Relaxed crystal structures

MgCdS2 (F-43m), relaxed in r2SCAN+rVV10:
{"group": "F-43m", "cell": {"a": 11.497}, "sites": [["Cd", "16e", 0.1262, 0.1262, 0.1262], ["Mg", "16e", 0.6242, 0.6242, 0.6242], ["S", "4a", 0, 0, 0], ["S", "4b", 0.5, 0.5, 0.5], ["S", "24g", 0.9931, 0.25, 0.25]]}
